Relaxed point defects in PAs2B3 (Imm2)

Each is one defect in a periodic cell, named by the atoms that it adds and removes. Nearby atoms may have rearranged, and its site needn't be the most stable one. Unless it was free, the lattice is the bulk crystal's, which may come from another functional.

B in place of one P atom (As48B73P23, charge -2), relaxed in r2SCAN:
144
Lattice="0 9.9684 9.402 0 9.9684 -9.402 -9.9686 0 9.402" pbc="T T T"
P -3.319 9.968 -4.718
P 0 9.969 -4.721
B -4.979 9.968 -3.611
B -1.658 9.969 -3.611
B -1.658 6.578 -3.485
B -1.658 13.36 -3.485
P -1.659 4.977 -2.359
P -1.659 14.96 -2.359
As -4.989 8.319 -2.347
As -1.659 8.316 -2.35
As -4.989 11.618 -2.346
As -1.659 11.622 -2.349
B -3.321 4.98 -1.257
B -3.322 14.957 -1.257
B 0 4.965 -1.249
B 0 14.972 -1.249
B -6.651 8.378 -1.137
B -3.322 8.369 -1.137
B -6.65 11.559 -1.137
B -3.322 11.567 -1.137
B 0.001 18.48 -1.036
As -3.314 3.326 0.003
As -3.323 6.634 0.001
P -6.69 9.968 0.002
P -3.332 9.968 -0.008
P -0.001 9.968 -0.009
As -3.323 13.303 0.001
As -3.314 16.61 0.003
B -8.442 9.968 0.996
B -5.004 9.968 1.084
B -1.665 9.968 1.091
B -1.649 3.379 1.218
B -4.986 6.584 1.214
B -1.66 6.581 1.216
B -4.986 13.352 1.215
B -1.66 13.354 1.217
B -1.65 16.557 1.218
As -1.645 1.621 2.32
P -4.985 4.983 2.341
P -1.661 4.979 2.339
As -8.319 8.349 2.319
As -8.319 11.587 2.319
P -4.985 14.952 2.341
P -1.661 14.957 2.34
As -1.646 18.315 2.32
As -4.991 8.32 2.352
As -1.661 8.317 2.354
As -4.991 11.616 2.352
As -1.661 11.619 2.355
B -6.648 4.981 3.445
B -3.322 4.987 3.444
B -0.001 4.988 3.446
B -3.322 14.949 3.444
B -0.001 14.948 3.446
B -6.647 14.955 3.445
B -3.303 1.599 3.554
B -9.966 8.366 3.556
B -6.662 8.37 3.555
B -3.326 8.369 3.566
B -9.966 11.571 3.555
B -6.662 11.567 3.555
B -3.327 11.565 3.566
B -3.303 18.338 3.555
As -6.648 3.329 4.709
As -3.319 3.33 4.699
As -9.966 6.637 4.7
As -6.647 6.639 4.699
As -3.318 6.637 4.709
P -6.65 9.969 4.685
P -3.322 9.967 4.696
P -0.001 9.967 4.702
As -9.966 13.299 4.7
As -6.646 13.298 4.699
As -3.318 13.298 4.709
As -6.647 16.606 4.71
As -3.318 16.607 4.699
B -8.31 9.969 5.792
B -4.99 9.968 5.792
B -1.666 9.967 5.805
B -8.307 3.368 5.928
B -4.98 3.383 5.916
B -8.306 6.578 5.917
B -4.986 6.584 5.916
B -1.659 6.601 5.928
B -1.659 13.336 5.928
B -8.306 13.36 5.918
B -4.985 13.352 5.917
B -8.306 16.569 5.928
B -4.979 16.553 5.916
P -8.311 4.976 7.043
P -4.985 4.984 7.042
P -8.311 14.961 7.044
P -4.985 14.953 7.043
As -8.337 1.636 7.086
As -8.305 8.316 7.053
As -4.976 8.318 7.056
As -1.626 8.332 7.087
As -8.305 11.622 7.054
As -4.977 11.618 7.057
As -1.627 11.605 7.086
As -8.339 18.3 7.087
B -6.648 4.98 8.146
B -6.647 14.956 8.146
B -9.967 8.366 8.269
B -6.642 8.369 8.266
B -3.314 8.377 8.264
B -9.967 11.571 8.269
B -6.642 11.568 8.266
B -3.314 11.559 8.264
B -9.966 1.456 8.364
As -9.967 3.286 9.391
As -6.651 3.326 9.405
As -9.967 6.625 9.403
As -6.643 6.634 9.405
P -6.638 9.968 9.394
P -3.28 9.968 9.403
B -0.004 9.971 9.389
As -9.967 13.312 9.402
As -6.643 13.303 9.405
As -6.651 16.611 9.406
As -9.967 16.652 9.392
B -1.526 9.967 10.396
B -8.305 9.968 10.493
B -4.965 9.968 10.486
B -8.316 3.379 10.621
B -8.306 6.582 10.619
B -4.979 6.584 10.616
B -8.306 13.354 10.62
B -4.979 13.351 10.617
B -8.315 16.557 10.62
P -8.309 4.978 11.742
P -8.31 14.958 11.742
As -8.305 8.317 11.757
As -4.975 8.32 11.754
As -8.305 11.619 11.758
As -4.975 11.616 11.755
B -9.968 8.371 12.972
B -6.639 8.369 12.968
B -9.967 11.564 12.972
B -6.639 11.565 12.968
As -9.967 6.638 14.113
P -6.648 9.967 14.099
As -9.967 13.298 14.112
B -8.304 9.967 15.207

B in place of one As atom (As47B73P24, charge -2), relaxed in r2SCAN:
144
Lattice="0 9.9684 9.402 0 9.9684 -9.402 -9.9686 0 9.402" pbc="T T T"
B 0.001 8.363 -5.83
P -3.317 9.974 -4.719
P -0.001 9.969 -4.713
B -4.981 9.973 -3.611
B -1.66 9.963 -3.607
B -1.653 6.558 -3.462
B -1.657 13.355 -3.488
As -4.984 8.318 -2.351
P -1.661 14.956 -2.361
P -1.631 4.956 -2.316
As -1.656 8.308 -2.345
As -4.99 11.623 -2.347
As -1.66 11.619 -2.349
B -3.319 4.971 -1.259
B -3.326 14.954 -1.259
B -0.001 14.962 -1.255
B 0 4.789 -1.12
B -6.646 8.375 -1.133
B -3.321 8.364 -1.135
B -6.65 11.579 -1.136
B -3.324 11.568 -1.137
B 0.001 18.377 -1.124
P -0.002 0.068 -0.014
As -3.258 3.334 0.013
B -0.003 3.342 0.005
As -6.644 6.638 0.005
As -3.314 6.628 0.003
P -6.654 9.977 -0.008
P -3.326 9.967 -0.01
P -0.001 9.957 -0.009
As -3.339 13.302 0.003
As 0 13.304 0.002
As -3.324 16.607 0.003
As 0 16.624 0.003
B -1.46 3.392 1.076
B -8.318 9.979 1.097
B -4.99 9.969 1.093
B -1.663 9.967 1.094
B -4.977 6.582 1.215
B -1.647 6.58 1.217
B -5.015 13.353 1.205
B -1.668 13.354 1.213
B -1.661 16.555 1.218
As -1.634 1.691 2.313
P -4.976 4.979 2.339
P -1.635 4.951 2.297
As -8.332 11.661 2.312
P -4.997 14.948 2.338
P -1.666 14.953 2.342
As -8.309 8.325 2.353
As -4.984 8.317 2.357
As -1.658 8.313 2.353
As -4.995 11.624 2.351
As -1.663 11.62 2.354
As -1.658 18.293 2.352
B -6.641 4.981 3.443
B -3.299 4.975 3.421
B -0.001 4.988 3.431
B -6.673 14.944 3.421
B -3.332 14.95 3.443
B -0.003 14.949 3.448
B -3.297 1.605 3.548
B -6.67 11.573 3.547
B -6.649 8.364 3.571
B -3.318 8.373 3.57
B -9.967 11.561 3.556
B -3.329 11.569 3.564
B 0.001 11.571 3.569
B -3.317 18.333 3.57
As -6.646 3.332 4.708
As -3.317 3.333 4.694
As -9.968 6.628 4.715
As -6.652 6.627 4.714
As -3.314 6.628 4.695
P -6.655 9.974 4.683
P -3.32 9.975 4.699
P -0.002 9.975 4.702
As -9.967 13.301 4.693
As -6.65 13.301 4.694
As -3.32 13.3 4.707
As 0.001 13.301 4.715
As -6.651 16.597 4.694
As -3.315 16.596 4.714
B -8.31 9.963 5.795
B -4.99 9.972 5.79
B -1.658 9.993 5.813
B -8.301 3.381 5.929
B -4.977 3.385 5.912
B -8.314 6.558 5.94
B -4.979 6.579 5.912
B -1.657 6.591 5.918
B -1.666 13.35 5.929
B -8.309 13.355 5.915
B -4.989 13.354 5.912
B -4.987 16.548 5.913
B -8.307 16.56 5.919
P -4.989 4.982 7.043
P -8.309 14.956 7.042
P -4.981 14.951 7.043
As -8.345 1.675 7.101
P -8.339 4.956 7.085
As -8.311 8.307 7.057
As -4.983 8.317 7.051
As -1.656 8.33 7.056
As -8.306 11.619 7.053
As -4.977 11.622 7.055
As -1.621 11.643 7.101
As -8.311 18.299 7.057
B -6.651 4.972 8.143
B -6.645 14.954 8.144
B -9.968 8.344 8.278
B -6.645 8.365 8.268
B -3.321 8.375 8.268
B -9.967 11.564 8.269
B -6.642 11.568 8.265
B -3.316 11.579 8.265
B -9.967 1.803 8.412
As -6.71 3.335 9.415
As -9.967 6.578 9.392
As -6.653 6.628 9.404
P -6.645 9.967 9.393
P -3.318 9.977 9.393
As -6.629 13.302 9.406
B -8.508 3.392 10.476
B -8.308 9.967 10.497
B -4.981 9.97 10.495
B -1.653 9.979 10.499
B -8.318 6.579 10.619
B -4.989 6.583 10.617
B -8.301 13.354 10.616
B -4.953 13.353 10.608
B -8.307 16.555 10.621
P -8.336 4.949 11.697
P -8.308 14.953 11.745
As -8.308 8.313 11.755
As -4.983 8.317 11.759
As -8.304 11.621 11.757
As -4.972 11.624 11.754
B -9.967 8.377 12.973
B -6.648 8.374 12.973
B -6.638 11.57 12.967
As -9.967 6.634 14.102
P -6.652 9.976 14.102
B -8.314 9.993 15.215
